Relaxed structures from a DFT study of an N vacancy near the interface of Si3N4 on the polar faces of GaN

They can include metastable forms and reference structures, such as a clean host or a free molecule. Learned potentials proposed many of the starting structures, and made any amorphous part.

A periodic cell (Ga75H21N145Si50, net moment 1 μB), relaxed in r2SCAN:
291
Lattice="11.4786 0 0 -0.4415 11.4701 0 -0.2932 -0.2245 23.9293" pbc="T T T"
H 7.211 10.3 0.032
N 10.173 1.219 0.448
N 0.038 6.608 0.542
N 9.186 4.392 0.688
N 1.695 0.422 0.829
N 7 1.954 0.784
N 3.85 2.703 0.84
N 0.772 3.551 0.836
N 6.134 4.971 0.766
N 3.063 5.767 0.849
N 2.172 8.846 0.829
N 10.546 9.623 0.777
N 4.311 11.084 0.799
N 8.307 7.347 0.922
N 5.268 8.07 0.893
N 7.42 10.396 1.014
Ga 8.743 2.488 1.262
Ga 10.139 7.828 1.348
Ga 9.239 10.959 1.318
Ga 0.412 1.665 1.367
Ga 5.702 3.159 1.416
Ga 10.956 4.859 1.424
Ga 4.752 6.255 1.419
Ga 1.789 7.018 1.365
Ga 0.846 10.174 1.385
Ga 6.539 0.271 1.468
Ga 3.374 0.893 1.466
Ga 2.591 4.08 1.465
Ga 7.851 5.555 1.462
Ga 3.919 9.326 1.5
Ga 7.003 8.605 1.562
N 0.358 1.737 3.336
N 8.795 2.503 3.269
N 10.968 4.827 3.339
N 1.693 7.084 3.345
N 10.107 7.842 3.306
N 9.221 10.934 3.292
N 6.535 0.197 3.411
N 3.474 0.946 3.409
N 5.656 3.257 3.369
N 2.572 4 3.404
N 7.875 5.548 3.377
N 4.814 6.314 3.383
N 3.91 9.36 3.413
N 0.816 10.12 3.356
N 7.002 8.609 3.463
Ga 1.68 0.446 3.991
Ga 10.091 1.233 3.987
Ga 7.015 1.997 3.969
Ga 3.901 2.734 4.029
Ga 0.803 3.507 3.997
Ga 9.211 4.267 3.984
Ga 6.104 5.03 4.021
Ga 3.023 5.805 3.986
Ga -0.052 6.598 4.015
Ga 8.353 7.333 4.018
Ga 2.12 8.856 4.018
Ga 10.53 9.642 3.972
Ga 7.46 10.423 4.009
Ga 5.23 8.08 4.058
Ga 4.343 11.154 4.058
N 10.089 1.227 5.949
N 7.005 1.994 5.934
N 9.211 4.282 5.933
N 3.019 5.81 5.948
N 10.524 9.648 5.931
N 1.683 0.46 5.96
N 3.898 2.748 5.98
N 0.805 3.517 5.951
N 6.113 5.04 5.961
N -0.07 6.585 5.962
N 8.339 7.345 5.957
N 5.225 8.098 5.99
N 2.126 8.875 5.965
N 7.453 10.415 5.959
N 4.34 11.162 6.002
Ga 6.561 0.212 6.59
Ga 3.441 0.969 6.614
Ga 0.373 1.739 6.613
Ga 8.764 2.5 6.58
Ga 5.671 3.254 6.587
Ga 2.569 4.031 6.595
Ga 10.973 4.793 6.592
Ga 7.881 5.558 6.569
Ga 4.781 6.305 6.599
Ga 1.706 7.087 6.593
Ga 10.096 7.88 6.599
Ga 7.002 8.626 6.575
Ga 3.89 9.369 6.604
Ga 0.803 10.15 6.609
Ga 9.216 10.916 6.605
N 8.757 2.514 8.531
N 5.661 3.258 8.542
N 10.979 4.8 8.549
N 7.871 5.578 8.51
N 4.781 6.303 8.548
N 1.705 7.095 8.539
N 6.99 8.634 8.521
N 3.884 9.359 8.547
N 6.548 0.205 8.555
N 3.436 0.976 8.581
N 0.378 1.747 8.588
N 2.566 4.036 8.558
N 10.094 7.913 8.551
N 0.807 10.152 8.582
N 9.214 10.923 8.568
Ga 9.193 4.313 9.137
Ga -0.07 6.611 9.135
Ga 8.324 7.364 9.132
Ga 5.231 8.093 9.141
Ga 4.321 11.141 9.136
Ga 1.676 0.449 9.247
Ga 10.078 1.246 9.187
Ga 6.994 1.998 9.162
Ga 3.891 2.773 9.184
Ga 0.822 3.53 9.24
Ga 6.121 5.039 9.162
Ga 3.009 5.816 9.197
Ga 2.122 8.867 9.214
Ga 7.447 10.402 9.172
Ga 10.538 9.684 9.278
N 10.058 1.273 11.129
N 6.994 1.989 11.126
N 9.175 4.356 11.071
N 6.126 5.015 11.122
N 3.005 5.821 11.148
N -0.088 6.648 11.057
N 8.324 7.392 11.056
N 5.242 8.068 11.083
N 7.437 10.406 11.145
N 4.28 11.099 11.093
N 3.889 2.776 11.163
N 0.819 3.55 11.247
N 2.131 8.844 11.175
N 1.684 0.433 11.258
N 10.547 9.75 11.318
Ga 6.495 0.181 11.637
Ga 3.464 0.969 11.654
Ga 8.764 2.578 11.711
Ga 5.674 3.242 11.743
Ga 10.938 4.884 11.655
Ga 7.856 5.645 11.742
Ga 4.79 6.285 11.727
Ga 10.07 7.914 11.746
Ga 6.988 8.611 11.719
Ga 3.914 9.288 11.738
Ga 1.649 7.057 11.792
Ga 9.139 11.023 11.844
Ga 0.336 1.738 11.851
Ga 2.592 4.079 11.917
Ga 0.908 10.102 12.014
H 0.201 1.546 13.393
N 6.155 0.097 13.481
H 3.841 1.189 13.468
N 8.892 2.952 13.585
N 10.744 5.207 13.591
N 5.015 6.157 13.642
N 6.958 8.348 13.633
N 8.045 5.804 13.676
N 1.36 7.104 13.709
N 9.964 7.838 13.651
N 4.023 8.709 13.724
N 5.548 3.112 13.813
N 2.977 4.297 13.79
N 9.053 0.048 13.877
H -0.053 4.547 13.995
N 1.545 9.792 13.964
H 6.53 3.23 14.084
Si 9.107 4.584 14.107
Si 8.367 7.457 14.194
Si 5.456 7.687 14.237
H 4.175 9.633 14.153
Si 5.173 1.272 14.285
Si 4.591 4.663 14.33
Si -0.253 6.84 14.263
H 0.456 2.677 14.426
Si 2.351 8.299 14.444
H 9.305 10.98 14.44
Si 6.987 11.212 14.535
Si 8.898 1.713 14.75
N 0.563 3.422 15.123
Si 2.177 3.929 15.241
Si 0.904 10.541 15.288
N 7.354 1.35 15.416
N 1.554 0.752 15.515
N 10.687 10.621 15.726
N 4.723 0.548 15.834
N 3.326 2.716 15.805
N 9.21 4.315 15.774
N 10.168 1.833 15.917
N 8.424 7.916 15.899
N -0.391 6.795 16.023
N 5.611 7.877 15.953
N 6.763 10.405 15.991
N 4.773 4.773 16.07
N 2.775 8.008 16.104
Si 10.645 3.464 16.167
Si -0.06 0.781 16.307
Si 3.055 1.141 16.26
H 9.08 5.108 16.39
N 1.994 5.239 16.418
Si 7.005 8.77 16.457
Si 6.463 0.552 16.688
Si 4.543 3.256 16.881
Si 9.789 7.606 16.907
N 1.316 9.977 16.943
Si 4.276 7.973 16.999
Si 3.509 5.328 17.202
Si 0.525 5.754 17.154
Si -0.338 10.185 17.346
N 5.778 2.188 17.578
N -0.375 4.202 17.609
H 6.602 2.787 17.71
Si 2.458 8.991 17.657
H 6.823 6.064 17.818
N 2.696 1.29 17.921
N -0.101 0.313 18.036
N 10.321 8.907 17.985
N 9.41 6.428 18.086
N 4.105 6.614 18.106
N 3.585 3.91 18.164
N 7.056 8.852 18.17
N 7.119 0.32 18.324
H 2.261 0.498 18.37
N 0.632 6.729 18.598
Si 7.936 5.992 18.779
H 8.703 2.1 18.881
Si 2.733 2.669 18.929
Si 7.441 10.383 18.942
Si 10.076 3.871 19.038
N 9.68 2.196 19.137
Si 5.949 1.214 19.281
N 8.349 4.412 19.312
Si 10.407 0.675 19.447
Si 10.584 6.49 19.367
N 2.059 8.798 19.422
N 9.041 10.653 19.564
Si 6.522 8.143 19.71
Si 10.151 9.274 19.7
Si 4.286 6.26 19.828
N 5.013 -0.137 19.952
N 1.364 2.992 19.956
Si 1.602 7.221 20.003
N 3.892 2.226 20.098
N 10.948 4.949 20.067
N 5.439 4.891 20.168
N 7.51 6.863 20.229
N 2.583 5.816 20.283
N 9.928 7.735 20.335
N 4.907 7.925 20.257
N 6.423 2.499 20.352
N 6.676 9.756 20.352
N 2.169 0.282 20.506
Si 7.127 4.07 20.454
Si 1.145 4.611 20.612
Si 1.718 10.025 20.643
N -0.02 9.86 20.704
Si 3.802 0.675 20.812
Si 4.905 3.358 20.759
Si 4.806 9.69 20.85
Si 1.163 1.57 21.06
N 11.025 0.923 21.155
H -0.381 10.691 21.19
Si 8.714 7.344 21.479
N 0.722 7.325 21.602
H 0.197 8.201 21.571
N 3.163 9.866 21.706
Si 7.293 10.072 21.951
N 8.383 0.268 22.165
N 7.369 4.304 22.181
N 0.783 4.792 22.316
N 8.228 8.714 22.332
N 4.52 3.621 22.407
N 9.556 5.992 22.36
N 5.552 10.117 22.435
N 4.114 0.92 22.475
Si 9.828 1.24 22.524
N 1.702 2.278 22.537
N 10.129 3.013 22.524
H 7.604 0.783 22.597
H 5.486 6.104 22.558
Si -0.155 6.199 22.666
Si 8.979 4.373 22.85
Si 0.393 3.323 23.048
Si 5.786 4.713 22.955
Si 4.075 10.811 22.993
Si 3.444 2.383 23.055
H 1.939 8.618 23.737
H 10.185 9.383 23.685
H 7.958 7.282 23.842
H 5.012 7.9 23.803

A periodic cell (Ga75H21N145Si50, charge +3), relaxed in r2SCAN:
291
Lattice="11.4786 0 0 -0.4415 11.4701 0 -0.2932 -0.2245 23.9293" pbc="T T T"
H 7.262 10.272 0.032
N 10.194 1.216 0.464
N 0.056 6.596 0.542
N 9.21 4.389 0.696
N 1.716 0.417 0.827
N 7.019 1.948 0.788
N 3.871 2.698 0.839
N 0.794 3.549 0.84
N 6.158 4.965 0.786
N 3.078 5.761 0.836
N 2.189 8.84 0.841
N 10.566 9.619 0.789
N 4.336 11.06 0.797
N 8.328 7.34 0.93
N 5.288 8.061 0.903
N 7.445 10.385 1.017
Ga 8.758 2.48 1.277
Ga 9.26 10.954 1.337
Ga 0.438 1.657 1.382
Ga 5.72 3.148 1.43
Ga 10.977 4.846 1.441
Ga 4.764 6.249 1.43
Ga 1.812 7.011 1.378
Ga 10.156 7.829 1.362
Ga 0.867 10.173 1.399
Ga 6.565 0.26 1.47
Ga 3.396 0.885 1.465
Ga 2.617 4.075 1.473
Ga 7.872 5.549 1.482
Ga 3.938 9.314 1.515
Ga 7.02 8.597 1.576
N 0.378 1.736 3.345
N 8.813 2.501 3.279
N 10.986 4.824 3.35
N 10.124 7.84 3.315
N 9.239 10.933 3.306
N 6.551 0.193 3.413
N 3.491 0.944 3.408
N 5.672 3.255 3.378
N 2.588 4 3.409
N 7.892 5.545 3.392
N 4.825 6.311 3.39
N 1.708 7.082 3.353
N 3.924 9.358 3.425
N 0.833 10.121 3.367
N 7.019 8.606 3.474
Ga 1.701 0.446 4
Ga 10.111 1.235 3.997
Ga 7.029 1.994 3.974
Ga 3.916 2.731 4.034
Ga 0.823 3.505 4.009
Ga 9.227 4.264 3.995
Ga 6.115 5.027 4.027
Ga 3.037 5.802 3.997
Ga -0.035 6.596 4.024
Ga 8.37 7.331 4.026
Ga 2.135 8.856 4.028
Ga 10.55 9.642 3.981
Ga 7.474 10.422 4.014
Ga 5.243 8.078 4.065
Ga 4.358 11.155 4.061
N 7.016 1.999 5.94
N 9.225 4.283 5.943
N 10.542 9.652 5.94
N 1.698 0.465 5.97
N 10.107 1.235 5.959
N 3.907 2.752 5.983
N 0.818 3.518 5.964
N 6.121 5.043 5.969
N 3.027 5.812 5.958
N -0.058 6.586 5.971
N 8.354 7.35 5.965
N 5.233 8.102 5.999
N 2.135 8.879 5.977
N 7.466 10.421 5.965
N 4.347 11.168 6.006
Ga 6.566 0.219 6.585
Ga 3.452 0.979 6.624
Ga 0.392 1.741 6.628
Ga 8.775 2.501 6.583
Ga 5.676 3.256 6.589
Ga 2.583 4.032 6.604
Ga 10.987 4.794 6.598
Ga 7.892 5.56 6.563
Ga 4.787 6.309 6.6
Ga 1.717 7.092 6.599
Ga 10.113 7.884 6.598
Ga 7.011 8.63 6.567
Ga 3.898 9.378 6.605
Ga 0.82 10.161 6.619
Ga 9.233 10.923 6.597
N 8.763 2.514 8.538
N 5.657 3.264 8.546
N 7.88 5.583 8.508
N 1.712 7.103 8.549
N 6.995 8.642 8.521
N 6.547 0.216 8.551
N 3.445 0.995 8.591
N 0.399 1.748 8.611
N 2.574 4.041 8.569
N 10.989 4.803 8.56
N 4.779 6.313 8.555
N 10.11 7.921 8.556
N 3.886 9.375 8.553
N 0.826 10.172 8.6
N 9.233 10.934 8.56
Ga 9.199 4.314 9.126
Ga 6.122 5.044 9.14
Ga -0.059 6.614 9.138
Ga 8.336 7.371 9.1
Ga 5.226 8.106 9.117
Ga 7.459 10.425 9.127
Ga 4.317 11.161 9.142
Ga 10.095 1.254 9.187
Ga 6.99 2.009 9.154
Ga 3.891 2.783 9.218
Ga 0.836 3.534 9.249
Ga 3.007 5.817 9.201
Ga 2.129 8.874 9.215
Ga 1.709 0.464 9.288
Ga 10.555 9.698 9.261
N 8.33 7.41 11.041
N 10.075 1.283 11.136
N 6.973 2.002 11.121
N 9.168 4.359 11.066
N 6.122 5.036 11.099
N -0.084 6.653 11.07
N 5.234 8.094 11.084
N 7.456 10.431 11.097
N 4.277 11.121 11.095
N 3.878 2.808 11.202
N 2.995 5.827 11.163
N 2.134 8.847 11.189
N 1.732 0.456 11.316
N 0.822 3.561 11.263
N 10.568 9.764 11.306
Ga 6.496 0.195 11.608
Ga 10.932 4.88 11.64
Ga 6.992 8.643 11.578
Ga 8.75 2.572 11.689
Ga 7.85 5.655 11.684
Ga 4.782 6.297 11.679
Ga 10.082 7.934 11.709
Ga 3.907 9.325 11.728
Ga 3.52 1.004 11.801
Ga 5.668 3.273 11.752
Ga 1.653 7.064 11.804
Ga 9.16 11.029 11.815
Ga 0.353 1.749 11.874
Ga 2.578 4.098 11.972
Ga 0.926 10.12 12.009
H 4.09 1.181 13.435
H 0.211 1.588 13.422
N 6.26 -0.047 13.461
N 8.79 2.909 13.566
N 10.687 5.189 13.578
N 8.002 5.866 13.631
N 5.017 6.21 13.595
N 9.961 7.87 13.625
N 6.973 8.611 13.631
N 1.35 7.074 13.748
N 5.587 3.214 13.82
N 4.005 8.728 13.769
N 8.994 -0.126 13.856
N 2.913 4.38 13.888
H -0.111 4.54 13.991
N 1.571 9.753 13.993
H 6.555 3.454 14.065
Si 9.017 4.567 14.058
Si -0.289 6.827 14.221
Si 8.387 7.481 14.163
Si 5.428 7.728 14.201
H 4.115 9.664 14.184
Si 7.011 10.444 14.171
Si 4.556 4.714 14.331
Si 5.599 1.299 14.395
H 0.487 2.76 14.432
H 9.337 10.932 14.414
Si 2.345 8.265 14.49
Si 8.727 1.585 14.686
N 0.547 3.421 15.219
Si 0.935 10.519 15.305
N 7.156 1.476 15.406
Si 2.173 3.979 15.398
N 1.662 0.716 15.573
N 10.699 10.683 15.637
N 9.097 4.305 15.72
N 4.806 0.556 15.825
N 10.077 1.774 15.819
N 3.374 2.839 15.926
N 5.585 7.706 15.928
N 8.348 7.891 15.86
N 6.737 10.258 15.854
N 10.98 6.787 15.969
Si 10.505 3.406 16.107
N 4.678 5.066 16.063
Si -0.033 0.831 16.231
N 2.825 7.788 16.223
Si 3.19 1.202 16.266
H 8.988 5.101 16.332
Si 6.499 0.281 16.482
Si 6.912 8.662 16.487
Si 4.3 6.757 16.566
N 1.85 5.17 16.737
Si 9.701 7.627 16.86
N 1.168 9.718 16.907
Si 4.474 3.573 17.023
Si 0.278 5.684 17.081
H 6.545 2.568 17.2
Si -0.452 10.212 17.264
N 10.903 4.182 17.559
Si 1.838 8.361 17.608
N 5.671 2.549 17.726
N 2.798 1.166 17.936
H 6.772 6.105 17.857
N 10.17 8.951 17.913
N -0.111 0.34 17.973
N 9.358 6.455 18.054
H 2.332 0.325 18.239
N 7.062 0.36 18.152
N 3.978 6.467 18.237
N 7.072 8.908 18.155
N 3.433 3.814 18.347
Si 2.714 5.278 18.258
N 0.598 6.932 18.399
Si 7.909 5.993 18.796
H 8.67 2.058 18.901
Si 7.442 10.489 18.869
Si 2.658 2.475 19.005
Si 9.964 3.875 18.996
Si 5.919 1.352 19.11
N 9.64 2.2 19.169
N 8.295 4.417 19.306
Si 10.54 6.577 19.301
Si 10.436 0.71 19.434
N 2.135 8.654 19.365
N 9.041 10.713 19.515
Si 10.121 9.316 19.641
Si 6.648 8.262 19.715
Si 4.762 6.38 19.759
N 5.041 -0.054 19.874
N 1.203 2.857 19.924
N 10.888 5.019 19.935
N 2.213 5.573 19.948
Si 1.546 7.17 20.062
N 3.799 2.24 20.228
N 5.506 4.892 20.179
N 7.533 6.907 20.221
N 5.029 8.002 20.212
N 9.937 7.779 20.316
N 6.724 9.88 20.314
N 6.394 2.471 20.377
N 2.193 0.261 20.5
Si 7.152 3.992 20.488
N 0.039 9.843 20.546
Si 1.782 10.007 20.525
Si 0.931 4.468 20.56
Si 3.832 0.652 20.837
Si 4.885 3.354 20.767
Si 4.881 9.835 20.784
Si 1.151 1.498 21.102
H -0.309 10.661 21.076
N 11.024 0.856 21.183
Si 8.743 7.367 21.491
N 0.755 7.302 21.62
H 0.302 8.221 21.606
N 3.231 9.889 21.594
Si 7.324 10.135 21.945
N 8.39 0.305 22.183
N 7.394 4.278 22.192
N 0.73 4.758 22.258
N 9.567 5.998 22.344
N 8.243 8.755 22.289
N 4.54 3.641 22.414
N 5.587 10.152 22.397
N 4.132 0.902 22.498
Si 9.839 1.228 22.549
N 1.716 2.267 22.536
N 10.145 3 22.516
H 7.606 0.822 22.605
H 5.543 6.095 22.57
Si -0.161 6.173 22.689
Si 8.996 4.359 22.866
Si 5.815 4.7 22.986
Si 4.113 10.806 22.996
Si 3.466 2.379 23.054
Si 0.406 3.298 23.06
H 10.208 9.391 23.698
H 7.968 7.253 23.85
H 5.031 7.888 23.813
H 1.957 8.617 23.751

A periodic cell (Ga75H21N145Si50, net moment 1 μB), relaxed in r2SCAN:
291
Lattice="11.4786 0 0 -0.4415 11.4701 0 -0.2932 -0.2245 23.9293" pbc="T T T"
H 7.211 10.309 0.02
N 10.157 1.231 0.448
N 0.013 6.605 0.581
N 9.174 4.398 0.692
N 1.68 0.426 0.833
N 6.988 1.96 0.794
N 3.84 2.714 0.833
N 0.755 3.556 0.845
N 6.124 4.979 0.762
N 2.156 8.848 0.835
N 10.531 9.626 0.783
N 4.301 11.094 0.786
N 3.045 5.772 0.857
N 8.294 7.351 0.921
N 5.253 8.076 0.889
N 7.409 10.4 1.006
Ga 8.73 2.492 1.258
Ga 9.224 10.966 1.313
Ga 0.398 1.669 1.365
Ga 5.689 3.168 1.408
Ga 10.938 4.855 1.439
Ga 4.74 6.258 1.411
Ga 1.776 7.022 1.379
Ga 10.12 7.836 1.362
Ga 0.833 10.178 1.384
Ga 6.524 0.272 1.456
Ga 3.366 0.901 1.451
Ga 2.579 4.08 1.464
Ga 7.835 5.557 1.463
Ga 3.907 9.338 1.489
Ga 6.987 8.611 1.554
N 0.346 1.732 3.337
N 8.786 2.498 3.271
N 10.092 7.84 3.316
N 9.209 10.931 3.292
N 6.523 0.192 3.403
N 3.463 0.943 3.4
N 5.645 3.254 3.366
N 2.56 3.996 3.405
N 10.955 4.821 3.352
N 7.864 5.544 3.38
N 4.802 6.311 3.379
N 1.681 7.081 3.356
N 3.897 9.359 3.407
N 0.803 10.117 3.357
N 6.99 8.606 3.457
Ga 1.672 0.442 3.988
Ga 10.081 1.228 3.992
Ga 7.001 1.99 3.963
Ga 3.891 2.728 4.027
Ga 0.794 3.499 4.001
Ga 9.196 4.26 3.988
Ga 6.089 5.024 4.019
Ga 3.014 5.799 3.986
Ga -0.065 6.594 4.021
Ga 8.336 7.329 4.019
Ga 2.11 8.856 4.02
Ga 10.519 9.642 3.976
Ga 7.445 10.42 4.006
Ga 5.216 8.078 4.054
Ga 4.332 11.151 4.054
N 6.993 1.979 5.93
N 9.199 4.267 5.935
N 3.007 5.797 5.947
N 10.513 9.64 5.932
N 1.674 0.448 5.956
N 10.079 1.215 5.953
N 3.889 2.735 5.974
N 0.796 3.501 5.952
N 6.1 5.025 5.958
N -0.082 6.575 5.964
N 8.326 7.336 5.956
N 5.212 8.088 5.986
N 2.115 8.867 5.966
N 7.44 10.406 5.955
N 4.329 11.151 5.995
Ga 6.546 0.2 6.598
Ga 3.432 0.956 6.619
Ga 0.367 1.722 6.622
Ga 8.749 2.483 6.586
Ga 5.66 3.236 6.592
Ga 2.564 4.014 6.6
Ga 10.965 4.779 6.589
Ga 7.867 5.546 6.566
Ga 4.77 6.293 6.598
Ga 1.697 7.078 6.593
Ga 10.085 7.871 6.601
Ga 6.987 8.618 6.577
Ga 3.88 9.363 6.61
Ga 0.793 10.142 6.618
Ga 9.201 10.903 6.61
N 8.744 2.487 8.534
N 5.652 3.229 8.54
N 10.976 4.778 8.538
N 7.86 5.557 8.5
N 4.772 6.281 8.541
N 1.699 7.079 8.533
N 10.085 7.897 8.547
N 6.977 8.619 8.517
N 3.874 9.348 8.546
N 6.533 0.184 8.557
N 3.429 0.955 8.57
N 0.375 1.718 8.591
N 2.562 4.009 8.555
N 0.797 10.138 8.584
N 9.197 10.9 8.568
Ga 9.187 4.291 9.123
Ga -0.078 6.592 9.128
Ga 8.31 7.346 9.125
Ga 5.215 8.074 9.141
Ga 10.073 1.218 9.192
Ga 6.979 1.969 9.185
Ga 3.883 2.738 9.212
Ga 0.819 3.503 9.239
Ga 6.108 5.01 9.16
Ga 3 5.791 9.194
Ga 2.114 8.853 9.218
Ga 7.427 10.385 9.192
Ga 4.303 11.132 9.173
Ga 1.691 0.43 9.279
Ga 10.528 9.67 9.283
N 9.177 4.33 11.044
N -0.095 6.625 11.044
N 8.31 7.366 11.04
N 10.055 1.234 11.128
N 6.982 1.951 11.149
N 6.115 4.977 11.11
N 2.991 5.791 11.136
N 5.221 8.04 11.073
N 4.263 11.084 11.106
N 3.882 2.739 11.161
N 0.813 3.517 11.237
N 2.119 8.826 11.173
N 7.415 10.378 11.158
N 1.698 0.41 11.254
N 10.532 9.729 11.312
Ga 10.94 4.855 11.64
Ga 6.462 0.145 11.708
Ga 8.762 2.552 11.689
Ga 7.847 5.607 11.713
Ga 4.779 6.252 11.719
Ga 10.056 7.889 11.726
Ga 6.965 8.575 11.723
Ga 3.907 9.276 11.741
Ga 0.341 1.697 11.847
Ga 5.652 3.204 11.769
Ga 1.647 7.034 11.781
Ga 3.468 0.948 11.863
Ga 2.597 4.038 11.911
Ga 9.114 10.993 11.866
Ga 0.899 10.092 12.017
H 3.704 1.078 13.434
H 0.227 1.49 13.389
N 6.122 -0.013 13.543
N 8.965 2.936 13.538
N 10.772 5.187 13.575
N 8.052 5.739 13.63
N 4.983 6.113 13.617
N 9.941 7.803 13.626
N 6.931 8.253 13.614
N 1.358 7.086 13.689
N 4.007 8.686 13.725
N 5.592 3.126 13.849
N 2.971 4.235 13.778
N 9.056 -0.004 13.898
H -0.022 4.532 13.982
N 1.491 9.761 13.966
H 6.565 3.377 14.062
Si 9.14 4.553 14.074
H 4.185 9.622 14.12
Si -0.256 6.829 14.229
Si 8.344 7.385 14.15
Si 5.423 7.626 14.248
Si 4.569 4.636 14.342
H 0.449 2.631 14.418
Si 2.338 8.293 14.428
H 9.344 10.965 14.461
Si 5.636 1.316 14.58
Si 6.998 11.167 14.594
Si 8.864 1.7 14.698
N 0.569 3.36 15.129
Si 2.194 3.864 15.239
N 7.288 1.367 15.265
Si 0.857 10.463 15.327
N 1.56 0.666 15.585
N 9.219 4.307 15.743
N 10.616 10.636 15.688
N 3.361 2.697 15.847
N 4.687 0.425 15.887
N 10.124 1.819 15.901
N 8.4 7.783 15.867
N 6.704 10.183 15.915
N -0.397 6.801 15.988
N 5.546 7.749 15.964
N 4.732 4.803 16.073
N 2.733 7.973 16.099
Si 10.634 3.438 16.152
Si -0.079 0.781 16.285
Si 3.06 1.123 16.293
N 1.983 5.236 16.336
H 9.051 5.095 16.353
Si 6.98 8.57 16.445
Si 9.764 7.577 16.874
Si 5.319 10.796 16.887
H 6.418 2.051 17.047
Si 4.527 3.324 16.972
Si 4.212 8.197 17.018
N 1.123 9.766 16.962
Si 0.528 5.725 17.064
Si 3.485 5.419 17.154
Si -0.489 10.182 17.315
N -0.358 4.219 17.576
N 5.692 2.347 17.707
Si 1.91 8.48 17.717
H 6.886 6.037 17.844
N 2.626 1.328 17.941
N -0.16 0.308 18.014
N 10.171 8.914 17.977
N 9.463 6.421 18.084
N 4.024 6.713 18.105
N 6.908 0.134 18.17
N 3.484 4.014 18.178
N 7.073 8.777 18.159
H 2.161 0.553 18.391
N 0.783 6.925 18.423
H 8.769 2.22 18.751
Si 7.99 6.001 18.818
Si 2.681 2.729 18.923
Si 7.389 10.368 18.887
Si 10.139 3.944 19.041
Si 5.938 1.26 19.124
N 9.714 2.262 19.125
Si 10.682 6.629 19.285
Si 10.374 0.713 19.429
N 8.428 4.451 19.388
N 2.006 8.788 19.535
N 8.981 10.703 19.546
Si 6.515 8.134 19.717
Si 10.099 9.33 19.71
Si 4.291 6.276 19.793
N 4.978 -0.084 19.929
N 1.303 3.026 19.967
N -0.391 5.106 19.964
N 3.816 2.306 20.121
N 5.45 4.906 20.151
N 7.542 6.889 20.245
Si 1.663 7.269 20.23
N 6.417 2.474 20.345
N 9.977 7.768 20.33
N 4.901 7.929 20.263
N 6.653 9.757 20.327
Si 7.143 4.033 20.436
N 2.586 5.836 20.368
N 2.148 0.319 20.527
Si 1.175 4.645 20.636
Si 4.913 3.37 20.74
N -0.066 9.915 20.715
Si 1.687 10.074 20.673
Si 3.79 0.74 20.785
Si 4.793 9.741 20.817
N 10.996 0.957 21.148
Si 1.141 1.604 21.063
H -0.421 10.764 21.172
Si 8.741 7.368 21.465
N 0.717 7.377 21.733
H 0.193 8.255 21.662
N 3.148 9.881 21.719
Si 7.285 10.095 21.919
N 8.37 0.288 22.157
N 7.364 4.295 22.177
N 0.752 4.813 22.328
N 8.258 8.755 22.302
N 4.527 3.64 22.401
N 9.555 6.005 22.36
N 5.55 10.148 22.415
H 7.573 0.814 22.537
N 4.103 0.945 22.463
Si 9.806 1.26 22.509
N 1.686 2.305 22.543
N 10.117 3.034 22.523
H 5.506 6.122 22.561
Si -0.183 6.205 22.714
Si 8.963 4.383 22.847
Si 5.789 4.722 22.942
Si 3.443 2.407 23.04
Si 4.067 10.834 22.969
Si 0.379 3.337 23.055
H 1.92 8.615 23.743
H 10.158 9.381 23.691
H 7.952 7.273 23.839
H 4.997 7.905 23.798
